Relaxed surfaces of Ba7Ru8O32 (P1)

Miller indices refer to the conventional cell with roughly a = 7.3 Å, b = 15.7 Å, c = 9.1 Å, alpha = 90.0°, beta = 126.7°, gamma = 90.0°. A slab's termination, or an adsorbate's site, needn't be the most stable one. Unless it was free, the lattice is the bulk crystal's, which may come from another functional.

A (010) slab (7 Ba, 32 O and 8 Ru atoms, net moment 6 μB), relaxed in r2SCAN with the first 22 atoms held:
47
Lattice="7.2541 0 0 1.7806 7.2803 0 0 0 31.3242" pbc="T T F"
O 2.346 0.084 12.758
Ba 4.989 1.748 13.043
O 4.831 4.571 12.994
Ru 1.331 1.492 13.109
O 2.446 2.782 13.537
O 6.938 6.477 13.981
O 0.274 0.94 14.436
Ru 5.798 5.19 14.351
Ba 2.163 5.353 14.458
O 6.884 3.828 14.737
O 4.57 1.9 15.733
O 4.672 5.546 15.658
O 2.365 3.644 16.642
Ba 7.086 2.131 16.922
O 1.688 6.557 16.924
Ru 3.453 2.291 17.036
O 2.317 1.014 17.456
O 6.825 4.679 17.865
Ru 7.936 5.982 18.28
O 4.456 2.912 18.367
Ba 4.282 5.742 18.357
O 5.088 0.077 18.632
O 4.977 1.967 7.967
O 2.741 3.708 8.871
Ru 3.779 2.301 9.191
Ba 7.416 2.28 9.202
O 1.855 6.838 9.315
O 2.594 1.018 9.524
O 6.908 4.829 9.657
Ru 7.988 6.03 10.409
Ba 4.329 5.714 10.522
O 4.726 2.9 10.588
O 6.791 7.194 11.005
O 1.741 5.374 11.706
O 7.48 1.894 11.785
O 1.793 5.614 19.551
O 7.54 2.021 19.66
O 2.471 0.231 20.488
O 4.806 4.518 20.673
Ba 5.007 1.719 20.867
Ru 1.349 1.498 20.969
O 2.433 2.756 21.43
O 6.68 6.316 21.815
O 0.233 0.935 22.142
Ru 5.471 5.15 22.17
O 6.174 3.694 22.78
O 4.227 5.633 23.196

A (001) slab (14 Ba, 64 O and 16 Ru atoms, net moment 12.4 μB), relaxed in r2SCAN with the first 42 atoms held:
94
Lattice="7.2541 0 0 0.2714 15.6564 0 0 0 30.2894" pbc="T T F"
O 0.274 9.09 12.379
O 2.513 13.835 12.431
O 0.343 1.272 12.509
O 2.317 6.072 12.489
Ru 1.331 10.425 12.915
Ru 1.354 2.601 12.999
Ba 4.989 10.493 13.17
O 4.743 15.637 13.232
Ba 4.959 2.676 13.251
O 0.217 11.74 13.297
O 0.219 3.896 13.373
O 4.57 7.805 13.354
Ba 7.086 6.619 13.6
Ba 7.319 14.449 13.609
Ru 3.658 14.321 13.676
Ru 3.453 6.507 13.761
O 2.446 10.011 14.21
O 2.386 2.288 14.34
O 4.731 13.027 14.27
O 4.456 5.184 14.398
O 2.365 6.917 15.11
O 2.634 14.62 15.072
O 6.601 1.049 15.18
O 6.884 8.824 15.27
O 4.831 10.576 15.993
O 4.802 2.802 16.067
O 6.918 13.705 16.135
O 6.825 5.707 16.159
Ru 5.798 9.227 16.628
Ru 5.761 1.459 16.657
Ba 2.163 9.121 16.792
O 1.775 11.809 16.854
O 4.672 7.923 17
O 4.74 0.158 17.097
O 1.81 4.053 17.093
Ba 4.307 13.116 17.104
Ba 4.282 5.227 17.228
Ru 0.716 13.103 17.411
Ru 0.682 5.307 17.467
O 6.882 2.013 17.823
O 6.938 9.612 17.91
O 1.688 6.67 18.025
O 5.043 0.849 8.027
O 5.343 8.756 8.068
O 3.057 2.709 8.746
O 3.102 10.513 8.774
O 5.146 13.514 8.769
O 5.092 5.377 8.864
Ru 4.085 9.121 9.215
Ru 4.03 1.39 9.264
O 2.893 7.825 9.497
O 7.332 11.706 9.503
Ba 0.402 9.086 9.63
O 3.029 0.071 9.735
O 0.15 3.889 9.896
Ba 2.633 13 9.931
Ba 2.617 5.131 10.036
Ru 6.211 12.986 10.028
Ru 6.237 5.149 10.15
O 7.304 6.565 10.459
O 5.009 1.953 10.559
O 5.069 9.419 10.659
O 7.311 14.178 10.707
O 5.076 12.48 11.297
O 2.324 10.759 11.492
O 5.242 4.995 11.623
O 2.525 3.036 11.755
O 1.784 14.281 18.168
O 6.75 12.562 18.577
O 6.86 4.987 18.847
O 3.977 10.758 18.762
O 4.143 3.046 19.105
O 4.199 6.289 19.745
O 4.367 13.946 19.736
O 1.913 9.218 19.991
Ru 3.061 10.577 20.271
O 1.943 1.431 20.407
Ba 6.683 2.819 20.434
Ba 6.668 10.622 20.369
Ru 3.105 2.779 20.505
O 1.884 11.879 20.575
O 6.253 0.105 20.701
O 1.931 4.107 20.738
Ba 1.585 6.679 20.752
Ba 1.825 14.517 20.803
O 6.34 7.949 20.864
Ru 5.405 14.433 21.088
Ru 5.183 6.631 21.176
O 6.237 5.299 21.639
O 4.193 10.342 21.56
O 6.507 13.134 21.557
O 4.221 2.621 21.822
O 3.938 6.995 22.334
O 4.205 14.825 22.286

A (10-1) slab (14 Ba, 64 O and 16 Ru atoms, net moment 12.2 μB), relaxed in r2SCAN with the first 45 atoms held:
94
Lattice="7.4949 0 0 -0.2453 15.6568 0 0 0 30.8951" pbc="T T F"
O 4.863 14.574 12.097
O 5.108 6.798 12.218
Ru 0 2.537 12.693
Ba 3.508 8.974 12.849
Ru -0.044 10.333 12.778
Ba 3.663 1.143 12.941
O 3.364 3.845 13.208
O 3.348 11.688 13.324
O 2.456 6.478 13.527
O 0.968 1.362 13.555
O 0.753 8.966 13.6
O 2.509 14.297 13.694
O 7.191 3.809 13.876
O -0.154 11.566 13.984
Ba 7.192 6.49 14.313
Ru 3.243 5.138 14.403
Ru 3.239 12.961 14.537
O 5.58 8.664 14.946
O 5.696 0.958 15.086
O 4.761 5.556 15.186
O 4.784 13.281 15.227
O 3.014 9.47 15.535
O 3.093 1.705 15.608
O 2.117 4.77 15.719
O 2.289 12.527 15.949
Ba 0.555 2.471 16.254
Ru 4.524 9.039 16.33
Ba 0.578 10.36 16.333
Ru 4.58 1.223 16.417
O 0.481 7.656 16.721
O 0.501 15.42 16.894
O 7.066 4.986 17.069
O 5.365 10.358 17.174
O 7.041 12.76 17.154
O 5.397 2.51 17.34
O 4.409 7.72 17.489
O 4.176 15.542 17.554
Ba 4.361 5.024 17.894
Ru 0.402 6.332 17.881
Ba 4.341 12.841 17.978
Ru 0.331 14.099 17.968
O 2.617 2.967 18.311
O 2.761 10.605 18.466
O 1.923 5.951 18.677
O 1.737 13.547 18.772
O 4.077 9.415 8.097
O 4.062 1.243 8.208
O 1.317 2.12 8.624
O 1.332 10.139 8.662
Ru 2.804 9.448 9.289
Ru 2.762 1.472 9.353
Ba 6.191 2.541 9.412
Ba 6.177 10.656 9.493
O 4.743 13.138 9.697
O 6.289 15.589 9.74
O 6.279 7.959 9.775
O 5.409 5.151 9.97
O 2.694 7.942 10.218
O 3.591 2.691 10.403
O 2.578 0.1 10.467
O 3.601 10.559 10.463
Ru 5.806 14.202 10.659
Ru 6.166 6.553 10.78
O 7.173 13.089 10.879
Ba 2.731 5.222 10.964
Ba 2.415 13.031 11.099
O 0.809 3.2 11.263
O 1.036 10.684 11.429
O 0.216 6.131 11.539
O 5.991 1.937 11.976
O 5.899 9.938 12.037
O 0.277 1.786 19.073
O 6.589 14.514 19.136
O 0.155 9.836 19.157
O 6.882 6.793 19.263
Ba 5.336 1.09 19.85
Ru 1.76 2.449 19.776
Ba 5.152 8.892 19.764
Ru 1.714 10.276 19.877
O 4.214 6.417 20.336
O 5.182 3.823 20.42
O 5.009 11.547 20.441
O 2.759 1.265 20.557
O 2.471 8.843 20.632
O 4.268 14.194 20.642
O 1.351 3.789 20.804
O 1.594 11.529 21.007
Ba 1.605 6.336 21.287
Ru 5.022 5.249 21.473
Ru 4.926 12.883 21.602
O 6.489 5.974 22.087
O 6.489 13.298 22.087
O 3.717 5.136 22.627
O 3.848 12.488 22.839

A (100) slab (14 Ba, 64 O and 16 Ru atoms, net moment 12.4 μB), relaxed in r2SCAN with the first 42 atoms held:
94
Lattice="9.1084 0 0 0.0143 15.6587 0 0 0 26.2446" pbc="T T F"
O 5.193 13.451 10.865
O 1.323 3.176 11.018
Ru 8.755 2.663 11.226
O 5.865 8.822 11.246
O 5.747 1.115 11.331
Ru 4.013 1.399 11.315
Ru 4.13 9.215 11.311
Ru 8.746 10.458 11.34
O 1.377 10.811 11.32
O 7.661 3.94 11.755
O 3.018 0.065 11.897
O 3.145 7.898 11.941
O 7.757 11.694 12.034
Ba 2.773 5.204 12.127
Ba 7.352 6.621 12.066
Ba 2.78 13.02 12.26
O 8.688 1.473 12.506
O 3.831 2.674 12.548
O 8.6 9.079 12.46
O 4.023 10.52 12.513
O 5.124 5.122 13.697
O 0.601 6.564 13.701
O 5.127 12.895 13.826
Ba 6.351 2.59 13.91
O 0.589 14.381 13.943
Ba 1.819 9.042 14.115
Ba 6.39 10.478 14.074
Ba 1.761 1.21 14.199
O 1.394 3.916 14.17
O 5.999 7.776 14.212
O 1.379 11.759 14.326
O 5.962 15.539 14.432
O 7.78 4.863 14.807
Ru 0.407 5.212 14.849
O 3.32 14.619 14.755
Ru 5.037 6.454 14.87
O 3.297 6.84 14.927
Ru 0.386 13.034 15.026
Ru 5.009 14.221 14.965
O 7.794 12.617 15.18
O 8.541 9.548 15.441
O 4.012 9.957 15.458
O 0.797 12.981 7.547
O 1.465 0.139 7.947
O 4.961 6.751 8.039
O 0.326 5.125 8.053
O 7.974 14.918 8.214
O 1.012 7.997 8.274
O 4.936 14.538 8.256
Ba 1.664 2.863 8.415
O 5.607 3.876 8.351
O 5.729 11.723 8.53
Ru 0.521 14.439 8.472
Ba 6.256 9.035 8.574
Ba 1.648 10.621 8.557
Ba 6.186 1.192 8.674
Ru 4.836 5.304 9.015
Ru 0.286 6.582 9.023
O 3.103 4.915 9.221
Ru 4.853 13.076 9.206
O 7.668 6.998 9.321
O 3.165 12.555 9.382
O 3.743 1.824 9.611
O 8.463 2.077 9.558
O 3.833 9.582 9.6
O 8.413 10.13 9.613
O 0.826 14.049 10.122
O 5.205 5.613 10.725
O 0.717 6.314 10.721
O 3.925 2.194 15.441
O 8.433 1.777 15.527
O 0.743 5.553 16.556
O 5.328 6.086 16.578
O 5.311 13.704 16.586
O 0.795 13.345 16.685
O 6.025 3.144 16.755
O 1.504 8.675 16.893
O 1.451 1.059 16.988
O 6.082 10.756 16.991
Ru 4.368 2.589 17.106
Ru 8.895 9.161 17.14
Ru 8.861 1.381 17.199
Ru 4.398 10.224 17.169
Ba 7.482 5.106 17.643
Ba 2.91 6.595 17.614
O 3.502 3.975 17.737
O 8.057 15.608 17.741
O 8.093 7.723 17.76
Ba 7.523 12.903 17.798
O 3.479 11.469 17.856
O 4.391 8.714 18.05
O 4.467 1.248 18.134
O 8.663 2.801 18.198
O 8.804 10.554 18.181

A (001) slab (14 Ba, 64 O and 16 Ru atoms, net moment 12.4 μB), relaxed in r2SCAN with the first 43 atoms held:
94
Lattice="7.2541 0 0 0.2714 15.6564 0 0 0 30.4224" pbc="T T F"
O 3.05 10.489 12.39
O 3.021 2.715 12.464
O 5.138 13.619 12.533
O 5.045 5.62 12.556
Ru 4.018 9.14 13.025
Ru 3.98 1.372 13.054
Ba 0.383 9.034 13.189
O 7.248 11.722 13.251
O 2.891 7.837 13.397
O 2.959 0.071 13.494
O 7.283 3.967 13.49
Ba 2.526 13.029 13.501
Ba 2.501 5.14 13.625
Ru 6.189 13.017 13.808
Ru 6.155 5.221 13.864
O 5.102 1.926 14.22
O 5.157 9.525 14.307
O 7.161 6.583 14.422
O 7.273 14.188 14.526
O 5.007 12.522 15.023
O 5.088 4.885 15.243
O 2.346 10.758 15.18
O 2.506 3 15.41
O 0.274 9.09 16.056
O 2.513 13.835 16.108
O 0.343 1.272 16.186
O 2.317 6.072 16.166
Ru 1.331 10.425 16.592
Ru 1.354 2.601 16.675
Ba 4.989 10.493 16.847
Ba 4.959 2.676 16.927
O 4.743 15.637 16.909
O 0.219 3.896 17.05
O 4.57 7.805 17.031
O 0.217 11.74 16.973
Ba 7.086 6.619 17.277
Ba 7.319 14.449 17.286
Ru 3.453 6.507 17.438
Ru 3.658 14.321 17.352
O 2.446 10.011 17.887
O 4.731 13.027 17.947
O 2.386 2.288 18.016
O 4.456 5.184 18.075
O 0.736 2.805 8.093
O 0.942 10.583 8.06
O 0.752 13.976 8.661
O 5.726 1.145 8.82
O 0.58 6.065 8.815
O 5.844 8.941 8.836
Ru 6.95 10.267 9.228
Ru 6.757 2.494 9.272
O 5.587 3.802 9.546
Ba 3.314 10.313 9.647
O 5.841 11.615 9.562
O 3.068 15.55 9.614
O 2.903 7.698 9.66
Ba 3.088 2.501 9.775
Ru 1.923 14.218 9.913
Ru 1.705 6.445 10.074
Ba 5.375 6.489 10.078
Ba 5.602 14.339 10.054
O 3.103 12.884 10.174
O 2.815 5.099 10.505
O 0.455 2.19 10.688
O 0.678 9.876 10.653
O 1.015 14.306 11.423
O 4.795 0.968 11.549
O 0.73 6.754 11.532
O 5.083 8.731 11.655
O 6.547 1.06 18.786
O 2.368 6.924 18.788
O 2.67 14.592 18.788
O 6.68 8.975 18.89
O 6.824 5.913 19.834
O 6.988 13.577 19.799
O 4.91 2.835 19.978
O 4.619 10.576 20.037
Ru 5.876 1.413 20.369
Ba 2.069 9.137 20.386
Ru 5.725 9.201 20.381
O 4.534 7.916 20.717
Ba 4.259 13.208 20.663
O 4.845 0.112 20.837
O 1.707 4.208 20.794
Ba 4.221 5.278 20.796
O 1.756 11.76 20.78
Ru 0.567 5.442 21.222
Ru 0.65 13.081 21.225
O 7.107 1.828 21.441
O 1.604 6.778 21.718
O 6.864 9.468 21.653
O 1.76 14.278 21.783
O 6.622 12.651 22.306
O 6.583 5.014 22.36

A (101) slab (21 Ba, 96 O and 24 Ru atoms, net moment 18.9 μB), relaxed in r2SCAN with the first 63 atoms held:
141
Lattice="14.6627 0 0 0.1431 15.6581 0 0 0 28.6797" pbc="T T F"
Ba 11.835 2.613 12.183
O 11.435 7.803 12.319
Ba 11.871 10.502 12.346
O 5.697 5.681 12.376
Ru 4.406 1.362 12.476
Ru 10.28 6.491 12.544
Ru 4.58 9.177 12.516
O 5.768 13.404 12.525
O 11.378 15.567 12.504
O 3.251 0.038 12.618
O 9.09 2.004 12.634
Ru 10.282 14.258 12.617
Ba 2.977 5.18 12.731
O 3.416 7.87 12.706
O 9.135 10.003 12.677
Ba 2.997 12.996 12.853
O 6.196 8.771 13.143
O 5.99 1.066 13.177
O 0.372 6.562 13.317
O 3.762 2.643 13.536
O 0.33 14.379 13.532
O 12.811 4.879 13.571
O 4.018 10.488 13.577
O 12.741 12.634 13.917
O 0.893 3.909 14.062
Ba 1.196 1.2 14.235
O 9.93 6.089 14.219
Ba 1.347 9.032 14.178
O 0.882 11.752 14.197
O 9.89 13.688 14.181
Ru 8.807 2.59 14.269
O 7.604 3.878 14.322
Ru 14.391 5.215 14.295
O 13.145 1.796 14.432
Ru 8.819 10.386 14.367
Ru 14.367 13.038 14.446
Ba 7.22 6.562 14.484
O 13.299 9.56 14.453
O 7.646 11.631 14.613
O 10.433 3.091 14.741
O 10.428 10.725 15.037
O 4.516 5.085 15.102
O 4.533 12.859 15.219
O 8.231 9.012 15.339
O 8.23 1.405 15.419
O 2.519 14.599 15.357
O 2.365 6.821 15.509
Ba 5.538 2.545 15.784
O 5.138 7.735 15.92
Ba 5.574 10.434 15.947
O 14.063 5.612 15.977
Ru 12.772 1.294 16.077
Ru 3.983 6.423 16.145
Ru 12.946 9.109 16.117
O 14.134 13.335 16.126
O 5.082 15.499 16.105
O 2.794 1.936 16.235
Ru 3.985 14.19 16.218
O 11.761 15.627 16.219
Ba 11.343 5.111 16.332
O 11.782 7.802 16.307
O 2.839 9.935 16.278
Ba 11.363 12.928 16.454
O 2.935 13.012 7.723
O 2.227 5.147 8.093
O 0.625 14.651 8.058
O 14.707 6.942 8.589
O 2.726 8.022 8.633
O 2.965 0.004 8.716
Ru 2.14 14.222 8.687
Ba 3.211 2.803 8.913
Ru 1.739 6.61 8.908
O 0.639 2.101 8.994
Ba 3.219 10.642 9.049
O 0.605 10.508 9.061
O 6.559 6.738 9.825
O 6.5 14.541 10.004
O 4.404 4.821 10.181
O 1.879 13.466 10.225
O 4.501 12.526 10.344
O 7.089 3.897 10.469
Ru 0.282 2.654 10.608
O 7.191 11.722 10.596
O 13.703 3.936 10.665
Ru 6.051 5.294 10.674
O 1.586 6.286 10.652
O 4.789 1.821 10.801
Ba 7.55 9.046 10.808
O 4.941 9.576 10.826
Ru 0.312 10.622 10.78
Ba 7.383 1.202 10.871
Ru 6.11 13.07 10.858
Ba 13.583 6.573 11.002
O 1.893 3.183 11.185
O 13.917 11.914 11.255
O 10.843 5.151 11.546
O 14.151 9.165 11.456
O 1.949 10.621 11.532
O 14.323 1.449 11.734
O 10.847 12.909 11.682
O 8.812 14.785 11.851
O 8.654 7.004 12.026
O 14.362 0.885 16.646
O 14.561 8.558 16.642
O 12.074 2.576 17.091
O 6.641 4.934 17.194
O 9.068 6.48 17.172
O 12.356 10.402 17.153
O 9.383 3.814 17.642
Ba 9.653 9.06 17.636
O 6.735 12.564 17.569
O 9.242 14.264 17.573
Ba 9.556 1.18 17.705
O 3.637 6.035 17.838
O 3.667 13.637 17.825
Ru 2.521 2.513 17.891
Ba 1.016 6.514 17.853
O 6.874 1.729 18.031
O 1.437 3.889 17.974
Ru 8.228 5.118 17.98
O 6.956 9.337 18.006
Ru 2.534 10.197 18.008
O 9.495 11.615 17.96
O 4.162 3.15 18.187
O 1.39 11.417 18.282
Ru 8.314 12.918 18.286
O 4.155 10.75 18.479
O 2.19 8.669 18.788
O 2.205 1.268 18.996
Ru 6.645 1.246 19.729
Ba 5.277 4.994 19.676
O 7.931 5.321 19.675
Ru 6.796 9.006 19.747
Ba 5.253 12.813 19.782
O 5.838 15.451 19.858
O 5.81 7.587 20
O 7.979 13.121 19.974
O 8.322 0.92 20.117
O 8.488 8.676 20.072
O 6.044 2.628 20.61
O 6.272 10.443 20.576
